Relaxed structures: amorphous Ni50B38Ti12

A learned potential made each cell by melting and quenching, and DFT then relaxed it at 0 K.

A cell of the glass, with its volume free (38 B, 50 Ni and 12 Ti atoms), relaxed in r2SCAN:
100
Lattice="9.7879 0 0 0 9.7879 0 0 0 9.7879" pbc="T T T"
Ni 3.914 6.063 0.228
Ti 0.133 2.172 0.534
Ni 5.335 4.14 0.484
B 7.796 6.258 0.551
Ni 2.055 8.347 0.561
Ni 5.667 8.776 0.641
Ni 7.839 4.18 0.875
Ni 3.12 0.856 1.009
Ni 9.443 7.452 0.999
B 6.375 2.657 1.129
Ni 0.324 4.77 1.214
B 3.964 7.868 1.248
Ti 2.494 3.622 1.297
Ni 5.949 6.317 1.328
Ni 7.986 9.487 1.464
Ni 0.558 0.092 1.683
B 7.425 7.634 1.661
Ni 5.76 0.963 1.885
B 4.301 5.037 2.016
Ni 2.323 6.082 2
Ni 7.939 1.993 2.058
B 1.788 1.57 2.414
Ni 4.497 2.895 2.385
B 1.114 8.032 2.431
Ni 8.22 5.843 2.519
B 2.782 8.058 2.549
B 8.951 3.674 2.559
B 0.409 6.394 2.598
B 6.483 8.847 2.662
Ni 4.324 9.182 2.891
B 3.49 1.168 2.956
Ni 4.358 6.789 3.106
Ti 6.387 4.194 3.212
B 6.563 7.062 3.155
Ni 0.247 2.076 3.544
Ni 1.064 4.526 3.519
Ti 8.901 8.255 3.567
Ni 1.849 9.771 3.714
Ni 7.27 0.505 3.926
B 7.989 2.402 3.899
Ni 3.641 4.676 3.969
B 9.457 6.02 4.132
Ni 5.012 1.338 4.204
Ti 1.768 6.986 4.32
Ni 2.687 2.353 4.355
B 5.661 6.281 4.456
Ni 8.662 4.049 4.591
Ni 5.754 8.313 4.659
Ni 7.597 6.252 4.794
B 4.669 3.155 4.897
B 1.248 1.202 5.293
B 2.126 4.802 5.264
B 0.407 5.163 5.436
Ni 6.687 2.54 5.514
B 6.133 0.315 5.57
Ni 5.685 4.745 5.608
B 9.486 6.953 5.568
Ti 3.49 9.562 5.586
Ti 8.765 1.405 5.847
Ni 0.641 9.073 5.776
Ni 7.848 8.718 5.877
Ni 0.885 3.19 5.988
Ti 4.006 6.655 6.045
B 2.148 7.914 6.267
Ni 3.443 3.963 6.395
Ni 4.54 1.754 6.53
Ni 6.506 6.725 6.739
B 5.823 8.613 6.761
Ti 8.187 4.664 6.856
Ni 1.453 6.056 6.851
B 9.059 9.474 7.258
Ni 6.638 0.59 7.425
Ni 9.328 7.546 7.412
B 2.898 2.314 7.519
Ni 1.033 1.279 7.619
Ni 5.786 3.545 7.649
B 9.295 2.697 7.715
B 7.554 2.429 7.767
B 4.869 5.305 7.804
B 8.665 1.071 8.126
B 3.203 5.79 8.052
Ni 2.568 7.8 8.111
Ni 3.207 0.371 8.209
B 5.172 9.367 8.347
Ti 1.194 3.937 8.352
Ni 4.977 7.388 8.369
Ni 3.548 3.856 8.768
Ni 6.686 5.525 8.802
Ti 7.375 8.135 8.829
B 8.75 3.803 8.921
Ni 9.151 5.788 8.978
B 0.662 7.502 9.015
B 2.327 2.076 9.214
B 6.922 3.252 9.225
Ni 9.587 9.39 9.204
Ti 4.916 1.769 9.274
Ni 1.726 5.935 9.4
B 1.592 0.428 9.53
B 3.895 8.769 9.474
Ni 7.332 1.197 9.615

A cell of the glass, with its volume free (38 B, 50 Ni and 12 Ti atoms), relaxed in r2SCAN:
100
Lattice="9.7947 0 0 0 9.7947 0 0 0 9.7947" pbc="T T T"
Ni 6.848 5.284 0.021
B 2.387 3.903 0.069
B 0.54 0.945 0.339
Ni 1.847 9.148 0.255
B 6.65 1.458 0.411
Ni 5.842 9.489 0.563
Ni 0.655 3.126 0.807
Ni 1.998 6.654 0.839
Ti 3.085 1.508 0.85
Ni 9.434 8.105 0.907
B 5.232 2.419 0.966
Ni 4.458 4.454 0.955
Ni 4.037 8.011 1.214
Ni 6.867 7.472 1.288
Ti 7.616 3.204 1.43
B 9.342 1.729 1.501
Ti 9.204 5.725 1.718
B 5.184 6.335 1.696
Ti 8.021 0.085 1.864
B 3.476 6.14 2.048
B 1.559 8.147 2.047
B 2.741 9.42 2.178
Ni 0.855 0.372 2.319
B 4.257 2.792 2.371
Ti 2.267 4.044 2.42
B 5.984 8.972 2.538
Ni 5.69 1.178 2.585
Ni 6.784 5.546 2.589
B 0.099 8.063 2.942
B 4.258 9.503 2.925
Ni 5.995 3.453 3.032
Ni 9.722 2.561 3.23
Ni 1.703 6.377 3.215
Ni 2.918 1.457 3.369
B 8.16 4.112 3.372
Ni 4.469 5.16 3.462
Ni 4.977 7.611 3.497
Ni 8.01 7.636 3.496
B 8.246 5.718 3.923
B 9.714 6.714 4.148
B 1.112 1.082 4.289
Ti 7.601 1.989 4.312
Ni 9.335 9.551 4.272
Ti 2.297 8.81 4.381
Ni 6.804 9.415 4.415
B 1.692 2.755 4.502
Ni 4.651 0.42 4.845
Ti 4.485 2.843 4.782
Ni 2.46 4.586 4.808
Ti 0.036 4.475 4.874
Ni 6.919 4.471 4.998
B 1.427 6.558 5.153
Ni 3.472 6.56 5.192
B 4.291 8.32 5.447
B 4.885 5.005 5.513
B 8.126 8.283 5.501
Ti 6.155 6.889 5.617
Ni 0.04 2.057 5.698
B 0.769 0.149 5.868
Ni 2.516 1.457 5.946
Ni 8.526 6.301 5.865
B 6.413 0.92 6.049
Ni 0.336 7.998 6.098
B 1.676 3.432 6.303
Ni 8.295 0.242 6.391
B 8.069 4.455 6.632
B 3.701 9.626 6.606
Ni 7.518 2.494 6.81
Ni 3.657 3.989 6.782
Ni 5.671 8.98 6.764
Ni 1.415 5.597 6.869
Ni 4.895 1.615 7.098
B 4.477 5.826 7.072
Ni 6.162 4.718 7.24
Ni 3.561 7.589 7.281
B 9.277 1.543 7.534
Ni 9.707 3.612 7.521
Ni 1.85 9.412 7.463
Ni 7.851 7.947 7.579
B 3.136 1.149 7.914
B 1.974 3.888 8.05
Ni 8.603 5.729 8.182
Ni 6.89 0.522 8.374
B 7.77 3.885 8.377
Ni 1.366 1.863 8.467
Ti 0.717 7.377 8.457
Ni 3.214 5.595 8.739
Ni 9.419 9.667 8.683
Ni 3.719 2.931 8.803
B 5.008 4.781 8.779
Ni 4.04 9.402 8.765
Ti 5.574 7.243 8.854
Ni 6.1 3.043 8.999
B 5.057 1.299 9.238
B 3.058 7.657 9.218
Ni 8.572 2.071 9.342
Ni 0.869 5.066 9.282
B 8.058 7.067 9.489
B 7.621 8.751 9.471
B 8.902 4.266 9.676

A cell of the glass, with its volume free (38 B, 50 Ni and 12 Ti atoms), relaxed in r2SCAN:
100
Lattice="9.7906 0 0 0 9.7906 0 0 0 9.7906" pbc="T T T"
Ni 8.518 6.457 0.031
Ni 4.994 2.739 0.057
B 2.16 5.974 0.127
Ni 3.4 0.926 0.224
Ni 3.935 7.127 0.208
B 4.884 9.212 0.166
B 9.47 8.218 0.513
Ni 7.327 2.275 0.567
B 0.725 6.852 0.564
Ni 3.724 4.782 0.665
Ni 1.498 8.878 1.149
B 3.124 2.919 1.177
Ni 1.413 1.839 1.262
B 6.115 3.741 1.347
Ti 0.719 4.453 1.331
Ni 7.86 4.54 1.312
B 5.486 8.253 1.443
Ti 9.072 0.486 1.506
Ni 7.537 8.159 1.644
B 8.947 2.8 1.707
Ti 5.756 0.8 1.897
Ti 5.605 6.017 2.037
Ni 2.13 6.501 2.039
Ni 3.735 9.048 2.095
B 3.287 1.463 2.182
Ni 4.615 3.349 2.442
B 3.362 5.037 2.619
Ti 9.736 7.787 2.811
Ni 7.628 1.914 3.005
Ni 2.373 3.296 3.08
B 8.693 4.059 3.109
Ni 8.029 6.165 3.133
Ni 1.798 0.394 3.213
B 2.302 8.191 3.2
B 7.573 9.468 3.193
Ni 0.193 2.535 3.406
Ni 6.66 4.179 3.442
Ni 5.885 8.327 3.412
Ni 3.802 6.864 3.589
Ni 0.473 5.163 3.699
Ni 4.075 1.563 3.985
B 5.864 2.434 3.989
Ni 9.199 0.338 4.134
B 6.368 6.048 4.376
B 2.076 1.762 4.707
Ti 4.02 4.539 4.67
Ni 6.499 0.601 4.799
Ni 1.64 7.072 4.801
B 9.442 6.721 4.851
B 5.134 7.205 4.939
Ni 7.866 8.048 4.928
Ti 3.611 9.175 5.026
B 1.132 0.199 5.164
B 0.082 8.5 5.192
Ti 8.02 2.731 5.301
Ni 1.34 3.689 5.251
Ni 8.17 5.234 5.304
B 0.346 1.848 5.369
B 6.22 4.444 5.358
B 5.686 8.642 5.673
B 3.471 1.989 5.836
Ni 5.419 2.52 6.042
B 0.465 5.552 6.114
B 2.254 5.222 6.196
Ni 3.66 6.819 6.28
Ni 6.307 6.632 6.509
B 5.337 0.336 6.634
Ni 1.693 8.695 6.638
Ti 8.982 0.416 6.713
B 6.85 1.244 6.824
Ni 1.769 1.31 6.8
B 6.884 4.141 6.832
Ni 2.988 3.496 6.938
Ni 4.981 4.769 7.013
B 1.662 6.631 6.993
Ni 6.936 8.914 7.124
Ti 9.335 7.431 7.22
Ti 0.311 3.305 7.379
Ni 8.304 5.198 7.642
Ni 3.957 1.41 7.733
Ni 7.688 2.739 7.974
B 4.769 6.676 8.043
Ni 4.281 8.736 7.958
Ni 3.099 5.549 8.226
B 7.42 7.051 8.179
B 2.424 9.751 8.252
B 4.098 3.786 8.511
Ni 0.697 5.463 8.59
Ni 0.421 0.028 8.809
Ni 6.084 0.706 8.848
Ni 1.826 7.689 8.781
B 1.665 1.538 8.883
B 8.14 1.003 9.006
Ti 6.299 4.973 9.084
Ni 8.074 8.854 9.132
Ni 2.212 3.34 9.216
B 8.81 4.31 9.313
Ni 6.089 7.566 9.415
Ni 9.597 2.391 9.504
B 3.117 8.856 9.708

A cell of the glass, with its volume free (38 B, 50 Ni and 12 Ti atoms), relaxed in r2SCAN:
100
Lattice="9.7871 0 0 0 9.7871 0 0 0 9.7871" pbc="T T T"
B 7.493 2.465 0.008
Ti 6.415 0.373 0.142
B 2.569 2.488 0.099
Ni 0.539 2.379 0.17
Ti 4.164 4.143 0.408
B 5.465 5.847 0.441
Ni 9.294 7.027 0.55
Ni 5.628 7.783 0.473
Ni 1.701 4.409 0.643
B 1.306 6.367 0.696
Ni 0.27 0.076 0.886
Ni 4.23 1.362 0.951
B 2.656 9.301 1.037
B 2.071 1.197 1.218
Ti 8.94 4.307 1.331
Ni 7.218 6.218 1.281
B 4.465 9.157 1.341
Ti 3.417 7.016 1.395
Ni 8.337 1.563 1.537
Ti 6.143 2.982 2.04
Ni 1.205 8.134 2.135
Ti 8.101 8.602 2.076
Ni 2.887 2.883 2.206
B 1.342 4.168 2.546
Ni 5.207 5.678 2.513
Ni 0.857 5.95 2.535
B 1.679 0.243 2.575
B 5.203 0.444 2.552
B 8.693 6.272 2.65
Ti 0.58 2.187 2.826
Ni 5.716 8.252 2.879
B 8.228 2.908 3.08
B 4.224 4.05 3.086
Ni 3.399 8.995 3.192
Ni 6.981 0.89 3.398
Ni 7.357 4.864 3.38
B 7.342 6.897 3.601
Ni 9.472 0.092 3.7
Ni 4.622 2.012 3.708
B 4.207 7.194 3.655
B 1.467 8.893 3.951
B 3.891 5.528 4.104
Ni 9.503 7.423 4.105
Ni 2.387 4.118 4.226
Ni 2.352 6.911 4.225
B 7.024 3.121 4.288
Ti 9.619 4.58 4.343
Ni 2.281 1.075 4.505
Ni 5.361 4.186 4.818
Ni 8.89 2.174 4.937
Ni 5.618 6.672 4.928
Ni 7.341 8.438 4.942
Ti 5.048 9.527 5.024
B 1.128 2.623 5.134
B 7.765 0.508 5.233
B 2.551 8.982 5.341
B 0.882 8.284 5.434
Ni 6.284 1.885 5.583
Ni 7.899 6.174 5.559
Ti 3.532 2.787 6.081
Ni 3.483 5.376 6.097
Ni 7.541 3.861 6.155
Ni 0.986 6.369 6.156
Ni 9.25 9.551 6.296
Ni 1.156 4.018 6.536
B 6.179 5.545 6.489
Ni 3.781 7.744 6.489
B 9.26 5.169 6.648
B 5.963 7.78 6.644
B 8.187 1.585 6.738
Ni 3.239 0.453 6.815
Ni 0.797 1.607 6.85
B 5.116 1.158 7.023
Ni 6.833 9.738 7.036
Ni 1.595 8.509 7.196
B 4.895 9.186 7.36
Ni 5.233 4.21 7.487
B 7.78 5.275 7.527
B 2.419 6.449 7.579
Ti 8.824 7.575 7.586
Ni 6.628 2.243 7.936
B 2.039 2.503 8.087
Ti 9.117 3.467 8.222
Ni 2.815 4.324 8.203
Ni 6.525 6.453 8.375
B 6.02 8.35 8.391
Ni 4.107 2.151 8.456
Ni 0.584 5.688 8.515
B 0.327 9.395 8.467
Ni 8.651 1.004 8.637
Ni 4.204 6.391 8.629
Ni 2.002 0.657 8.971
Ni 3.939 8.963 9.101
B 8.319 5.657 9.192
B 2.462 5.986 9.323
Ni 6.791 4.324 9.521
Ni 1.613 8.016 9.476
B 8.771 8.926 9.542
B 7.468 7.913 9.578
B 5.71 2.556 9.681

A cell of the glass, with its volume free (38 B, 50 Ni and 12 Ti atoms), relaxed in r2SCAN:
100
Lattice="9.7909 0 0 0 9.7909 0 0 0 9.7909" pbc="T T T"
Ti 0.067 0.403 0.021
Ti 4.675 8.948 0.139
B 8.922 7.834 0.452
Ni 0.601 6.034 0.561
Ni 2.584 1.862 0.825
Ni 8.293 2.378 0.779
B 6.891 4.941 0.83
Ni 6.269 6.983 0.905
B 4.586 2.602 1.03
B 2.421 9.534 0.978
Ni 6.07 1.156 1.077
Ni 7.748 9.271 1.195
B 2.546 6.268 1.354
Ni 2.168 4.316 1.519
Ni 5.011 4.876 1.592
B 0.446 2.056 1.663
Ni 0.633 8.404 1.696
Ni 8.556 4.688 1.767
B 4.537 6.911 1.845
B 1.411 0.641 2.036
B 0.416 3.724 2.135
Ni 8.41 6.977 2.131
Ni 3.059 8.06 2.264
B 7.724 1.174 2.464
Ni 5.45 8.73 2.497
Ti 6.533 3.227 2.693
Ti 3.831 0.794 2.779
Ni 3.816 3.196 2.769
Ni 9.495 0.496 3.065
B 6.162 0.786 3.204
Ni 3.372 5.8 3.181
Ti 0.766 5.96 3.176
Ni 8.879 2.794 3.256
B 9.574 8.169 3.547
Ni 7.555 8.826 3.483
Ti 6.212 6.423 3.556
Ti 1.669 2.458 3.684
B 4.842 4.552 3.747
Ni 1.63 9.087 3.831
Ni 8.205 4.903 4.242
B 8.548 6.929 4.194
B 2.501 7.341 4.267
B 5.936 8.523 4.521
Ni 3.96 8.786 4.543
Ni 7.681 1.181 4.644
B 2.607 0.701 4.746
Ni 5.406 2.172 4.665
B 8.923 9.323 4.859
B 7.401 3.13 4.963
B 4.29 5.759 5.011
Ni 3.575 3.827 5.149
Ni 2.127 5.701 5.394
Ni 5.929 4.532 5.466
Ni 0.589 0.579 5.556
B 4.126 0.937 5.625
B 1.611 3.772 5.622
B 8.239 6.152 5.76
Ti 0.46 7.64 5.769
Ni 7.564 8.041 5.754
B 3.23 7.279 5.934
Ni 5.932 0.063 5.952
Ti 9.417 2.713 6.023
Ni 5.247 7.295 5.964
B 7.817 4.35 6.218
Ni 2.509 1.978 6.253
Ni 2.581 9.267 6.342
Ni 0.05 5.069 6.494
Ni 6.961 2.306 6.903
Ti 8.353 0.165 7.185
Ni 4.58 2.963 7.233
Ti 4.144 5.364 7.348
Ni 6.824 5.979 7.31
B 8.595 6.929 7.272
B 0.829 9.55 7.425
Ni 2.083 3.921 7.526
Ni 4.42 0.663 7.652
B 6.161 4.099 7.658
B 5.646 8.74 7.653
Ni 1.765 6.276 7.839
Ni 3.784 7.841 7.836
Ni 0.812 1.715 7.872
B 1.842 8.254 7.878
Ni 8.209 4.015 8.195
B 6.219 0.452 8.423
B 2.851 2.195 8.401
B 9.684 5.654 8.366
B 8.657 2.063 8.507
B 5.609 7.134 8.532
Ni 9.776 7.883 8.462
Ni 2.472 0.22 8.805
Ni 7.316 8.374 8.802
B 5.951 5.395 9.109
B 7.563 0.854 9.355
Ni 3.645 3.742 9.412
Ti 0.595 3.546 9.488
B 2.396 5.336 9.501
Ni 8.123 6.114 9.451
Ni 6.098 3.371 9.591
Ni 4.125 6.309 9.717
Ni 2.217 7.782 9.769

A cell of the glass, with its volume free (38 B, 50 Ni and 12 Ti atoms), relaxed in r2SCAN:
100
Lattice="9.7774 0 0 0 9.7774 0 0 0 9.7774" pbc="T T T"
Ni 7.988 8.312 0.047
Ni 9.361 3.204 0.076
Ni 0.585 7.346 0.177
Ni 4.362 4.512 0.444
Ni 4.587 0.562 0.476
B 6.121 9.017 0.5
Ni 6.81 3.782 0.584
B 8.942 1.242 0.651
Ti 3.038 7.026 1.134
B 2.517 3.855 1.248
Ti 1.728 1.484 1.285
B 1.45 8.898 1.257
B 6.728 7.277 1.351
B 3.105 9.336 1.425
Ti 0.679 5.193 1.634
B 8.535 4.044 1.662
Ti 6.664 1.287 1.939
B 7.146 8.899 1.9
Ni 5.173 6.199 1.954
Ni 4.065 2.7 2.062
Ni 7.367 5.502 2.12
B 0.951 7.502 2.135
Ni 9.466 9.738 2.078
B 5.62 4.084 2.176
Ni 8.676 7.468 2.195
Ni 4.851 8.691 2.191
Ni 9.431 2.406 2.407
B 3.852 0.735 2.451
Ni 3.23 5.029 2.778
Ni 1.79 3.218 3.23
B 1.954 6.536 3.229
B 9.133 4.304 3.303
B 7.824 9.448 3.298
Ni 7.345 3.435 3.376
Ti 2.215 9.141 3.396
Ni 6.52 7.65 3.544
B 2.9 1.669 3.569
B 5.467 2.894 3.57
B 0.22 6.895 3.592
Ni 3.809 7.168 3.895
Ti 5.566 5.334 4.173
Ni 8.236 6.047 4.223
Ni 8.481 1.257 4.297
B 4.81 8.863 4.289
Ni 4.62 1.023 4.388
B 0.096 2.999 4.357
Ni 0.83 5.121 4.393
Ni 1.139 1.268 4.537
B 6.51 1.857 4.528
Ni 9.066 8.499 4.505
Ni 3.869 3.392 4.701
B 2.925 5.4 4.804
Ni 6.683 9.561 4.995
Ni 1.521 7.386 5.074
Ni 8.618 4.068 5.525
B 7.376 7.676 5.476
B 0.908 9.217 5.461
Ni 6.23 3.58 5.708
B 3.323 6.928 5.841
Ni 5.32 7.632 5.817
Ni 3.22 8.986 5.847
B 7.607 2.003 5.915
Ti 1.829 3.421 5.978
Ni 6.863 5.853 6.281
Ti 9.256 6.495 6.346
Ni 4.357 5.262 6.435
B 1.44 0.76 6.463
Ni 9.59 2.106 6.483
B 4.55 3.211 6.626
Ni 5.87 1.424 6.689
Ni 1.89 5.737 6.716
Ni 3.435 1.61 6.762
Ti 8.688 9.668 6.849
B 8.015 4.675 7.343
Ni 1.187 8.379 7.35
B 2.538 0.087 7.63
B 5.441 6.652 7.592
Ni 7.172 7.872 7.564
Ni 7.669 2.801 7.799
Ni 3.464 7.304 7.827
Ni 0.21 4.37 7.87
Ti 4.933 9.281 7.902
Ni 3.217 3.829 8.053
B 0.607 6.42 8.229
Ni 1.409 1.97 8.331
Ni 6.108 4.789 8.261
B 9.233 7.799 8.294
B 9.021 1.525 8.625
B 4.21 5.663 8.617
Ni 6.992 0.469 8.82
B 3.271 1.188 8.839
Ti 5.294 2.465 8.863
Ni 2.138 5.587 9.18
Ti 8.193 5.868 9.348
Ni 0.179 9.692 9.3
Ni 2.581 9.064 9.357
Ni 5.51 7.157 9.495
B 1.512 3.682 9.599
B 7.585 2.111 9.739
B 3.132 2.745 9.742
